Relaxed surfaces of Rh2H3 (R-3c)

Miller indices refer to the conventional cell with roughly a = 4.8 Å, c = 11.6 Å. A slab's termination, or an adsorbate's site, needn't be the most stable one. Unless it was free, the lattice is the bulk crystal's, which may come from another functional.

A (10-10) slab (48 H and 32 Rh atoms), relaxed in r2SCAN with the first 36 atoms held:
80
Lattice="4.7392 0 0 0 11.4185 0 0 0 24.391" pbc="T T F"
Rh 2.37 1.435 10.143
H 3.675 2.855 10.143
Rh 2.37 4.274 10.143
Rh 2.37 7.144 10.143
H 1.064 8.564 10.143
Rh 2.37 9.984 10.143
H 0.653 4.758 10.381
H 4.086 10.467 10.381
H 1.717 2.855 11.274
H 3.023 8.564 11.274
Rh 0 0.468 11.511
Rh 0 3.338 11.511
H 3.433 4.758 11.511
Rh 0 6.178 11.511
Rh 0 9.047 11.511
H 1.306 10.467 11.511
H 3.023 0.952 11.749
H 1.717 6.661 11.749
H 0.653 4.758 12.642
H 4.086 10.467 12.642
H 1.064 0.952 12.88
Rh 2.37 2.371 12.88
Rh 2.37 5.241 12.88
H 3.675 6.661 12.88
Rh 2.37 8.081 12.88
Rh 2.37 10.95 12.88
H 4.086 2.855 13.117
H 0.653 8.564 13.117
H 3.023 0.952 14.01
H 1.717 6.661 14.01
Rh 0 1.435 14.248
H 1.306 2.855 14.248
Rh 0 4.274 14.248
Rh 0 7.144 14.248
H 3.433 8.564 14.248
Rh 0 9.984 14.248
H 1.219 1.976 7.337
H 3.468 2.045 7.324
H 3.46 4.827 7.344
H 1.275 4.903 7.286
H 3.521 7.685 7.337
H 1.271 7.754 7.324
H 1.28 10.536 7.344
H 3.464 10.612 7.286
Rh 2.35 0.56 7.642
Rh 2.39 6.27 7.642
Rh 2.339 3.422 7.662
Rh 2.4 9.131 7.662
Rh 4.702 2.055 8.679
Rh 4.705 4.941 8.7
Rh 0.037 7.764 8.679
Rh 0.034 10.65 8.7
H 1.003 3.469 8.803
H 3.736 9.178 8.803
H 3.522 0.57 8.934
H 1.217 6.279 8.934
H 0.763 0.793 9.754
H 3.976 6.502 9.754
H 3.133 4.917 14.637
H 1.606 10.626 14.637
H 1.152 5.139 15.457
H 3.587 10.848 15.457
H 3.372 2.24 15.588
H 1.367 7.95 15.588
Rh 2.335 0.769 15.691
Rh 2.332 3.655 15.712
Rh 2.404 6.478 15.691
Rh 2.407 9.364 15.712
Rh 4.708 2.288 16.729
Rh 4.719 5.149 16.749
Rh 0.031 7.997 16.729
Rh 0.02 10.858 16.749
H 1.09 0.883 17.047
H 3.649 6.592 17.047
H 3.645 0.806 17.105
H 1.099 3.664 17.067
H 3.588 3.734 17.054
H 1.095 6.516 17.105
H 1.151 9.443 17.054
H 3.641 9.373 17.067

A (01-12) slab (24 H and 16 Rh atoms), relaxed in r2SCAN:
40
Lattice="4.6876 0 0 0 4.7392 0 0 0 26.174" pbc="T T F"
H 2.364 1.087 6.559
H 0.02 1.283 6.559
Rh 3.575 0.349 7.532
Rh 1.231 2.021 7.532
H 2.447 3.541 7.732
H 0.103 3.568 7.732
Rh 3.592 2.646 8.923
Rh 1.249 4.463 8.923
H 2.878 0.896 9.029
H 0.534 1.474 9.029
H 2.421 3.522 10.134
H 0.077 3.587 10.134
Rh 3.584 0.145 10.573
Rh 1.241 2.225 10.573
H 0.082 1.109 11.548
H 2.426 1.26 11.548
Rh 3.619 2.433 12.25
H 0.837 2.927 12.329
H 3.181 4.182 12.329
Rh 1.275 4.675 12.25
H 1.714 0.558 13.845
H 4.058 1.812 13.845
Rh 3.62 0.064 13.924
Rh 1.276 2.306 13.924
H 2.469 3.479 14.626
H 0.126 3.63 14.626
Rh 3.654 2.514 15.601
Rh 1.311 4.594 15.601
H 0.131 1.153 16.04
H 2.474 1.217 16.04
H 4.361 3.266 17.145
H 2.017 3.843 17.145
Rh 3.646 0.276 17.251
Rh 1.303 2.093 17.251
H 0.104 1.172 18.442
H 2.448 1.198 18.442
Rh 3.664 2.718 18.642
Rh 1.32 4.39 18.642
H 0.187 3.456 19.615
H 2.531 3.653 19.615

A (10-14) slab (60 H and 40 Rh atoms), relaxed in r2SCAN:
100
Lattice="6.6658 0 0 0 9.4784 0 0 0 26.0576" pbc="T T F"
H 5.003 1.202 7.436
H 1.688 3.526 7.448
H 0.669 5.495 7.793
H 3.998 8.698 7.782
H 2.524 1.684 7.93
H 5.854 3.034 7.942
H 5.843 7.661 7.937
H 0.689 0.474 8.013
H 4.031 4.256 8.016
H 2.507 6.547 7.962
Rh 0.829 2.295 8.374
Rh 4.154 2.429 8.373
Rh 2.338 4.76 8.406
Rh 5.665 9.447 8.389
Rh 2.537 0 8.464
Rh 5.867 4.716 8.479
Rh 0.773 7.138 8.467
Rh 4.121 7.057 8.466
H 4.898 1.154 9.489
H 1.555 3.585 9.503
H 5.006 5.863 9.541
H 1.666 8.34 9.523
H 0.721 1.725 10.142
H 4.052 3.009 10.14
H 0.729 6.447 10.078
H 4.062 7.763 10.072
Rh 4.07 0.009 10.719
Rh 2.423 2.375 10.703
Rh 5.757 2.371 10.696
Rh 0.743 4.73 10.738
Rh 4.085 4.731 10.68
Rh 0.744 9.477 10.659
Rh 2.433 7.113 10.751
Rh 5.761 7.094 10.762
H 2.488 0.666 11.211
H 2.492 5.383 11.195
H 5.82 8.831 11.164
H 5.828 4.068 11.252
H 4.93 1.318 11.833
H 1.529 8.17 11.842
H 1.582 3.41 11.852
H 4.852 6.053 11.866
H 0.629 0.66 12.441
H 3.959 4.072 12.453
H 0.625 5.396 12.491
H 3.959 8.83 12.477
Rh 2.349 0.01 13.006
Rh 0.696 2.362 13.043
Rh 4.048 2.37 13.027
Rh 2.382 4.747 13.015
Rh 5.696 4.739 13.031
Rh 5.704 9.46 12.993
Rh 0.728 7.099 13.051
Rh 4.039 7.127 13.065
H 2.452 1.713 13.567
H 5.785 3.037 13.604
H 2.449 6.449 13.616
H 5.784 7.757 13.58
H 4.891 1.055 14.192
H 1.496 3.698 14.205
H 4.814 5.791 14.225
H 1.548 8.417 14.215
H 3.916 3.04 14.805
H 0.589 6.443 14.846
H 0.586 1.726 14.863
H 3.924 7.756 14.894
Rh 3.982 0.015 15.296
Rh 2.335 2.379 15.319
Rh 5.673 7.1 15.338
Rh 0.645 9.475 15.307
Rh 5.659 2.377 15.378
Rh 0.655 4.734 15.354
Rh 3.986 4.737 15.361
Rh 2.333 7.11 15.399
H 5.691 4.1 15.918
H 2.356 5.384 15.916
H 2.349 0.661 15.979
H 5.682 8.824 15.986
H 4.737 1.246 16.516
H 1.411 8.247 16.534
H 1.523 3.524 16.555
H 4.845 5.955 16.568
Rh 5.622 0.052 17.591
Rh 3.877 2.393 17.578
Rh 0.541 7.109 17.594
Rh 2.304 9.449 17.591
Rh 0.74 2.349 17.652
Rh 5.59 4.679 17.685
Rh 2.248 4.814 17.683
Rh 4.078 7.14 17.669
H 5.712 2.852 18.041
H 2.389 6.635 18.045
H 0.571 0.562 18.095
H 3.889 4.074 18.116
H 0.554 5.425 18.128
H 3.901 8.926 18.121
H 2.408 1.614 18.265
H 5.746 7.889 18.276
H 1.39 3.582 18.61
H 4.74 5.906 18.621

A (12-32) slab (42 H and 28 Rh atoms), relaxed in r2SCAN with the first 28 atoms held:
70
Lattice="6.6658 0 0 -3.2235 7.4191 0 0 0 24.666" pbc="T T F"
H -2.485 7.355 10.424
Rh 0.856 1.861 10.464
Rh 4.189 1.861 10.464
H 1.739 5.615 10.576
H 1.703 3.317 11.096
H 5.928 1.577 11.248
Rh -0.746 7.071 11.208
Rh 2.587 7.071 11.208
H -0.702 4.138 11.508
H 4.071 0.353 11.661
H 4.107 2.914 11.92
Rh 0.892 4.839 11.961
Rh 4.225 4.839 11.961
H 1.666 1.174 12.073
H -1.594 6.295 12.593
Rh -0.819 2.63 12.705
Rh 2.514 2.63 12.705
H 2.631 4.555 12.745
H 2.668 7.115 13.005
H 0.775 3.331 13.158
H 0.811 5.892 13.417
Rh 0.819 0.397 13.458
Rh 4.152 0.397 13.458
H -1.63 4.151 13.57
H 4.999 1.853 14.089
H 2.558 0.113 14.242
Rh -0.783 5.607 14.202
Rh 2.55 5.607 14.202
H 2.594 3.79 6.966
H 3.511 1.869 7.243
H 1.048 1.735 7.455
H 4.106 5.069 7.624
H 1.089 5.162 7.598
H 0.249 7.094 7.642
H -1.81 7.079 7.735
Rh 1.153 3.442 7.904
Rh 3.948 3.368 7.918
H -0.784 3.134 8.039
Rh 2.437 0.951 8.247
H 2.711 6.865 8.239
Rh 6.024 1.281 8.435
Rh 1.045 6.277 8.892
H 4.473 0.722 9.047
Rh -2.465 6.157 8.984
H -0.66 5.687 9.172
Rh -0.732 3.972 9.728
Rh 2.544 4.114 9.88
H 2.578 1.121 10.069
H 4.246 4.662 10.131
H 2.492 2.807 14.535
H -2.505 6.348 14.597
Rh 4.195 3.355 14.786
Rh 0.805 3.497 14.938
H 0.733 1.782 15.494
H 2.266 6.747 15.619
Rh 2.538 1.311 15.681
Rh 5.694 1.192 15.774
Rh 0.715 6.187 16.231
H 4.028 0.604 16.427
Rh -2.364 6.518 16.419
H 0.857 4.335 16.627
Rh 2.791 4.101 16.748
Rh -1.08 4.027 16.762
H 1.883 0.39 16.931
H 6.49 0.375 17.024
H 2.632 2.4 17.042
H 5.649 2.307 17.068
H -0.975 5.734 17.211
H 3.227 5.6 17.423
H 4.145 3.679 17.7
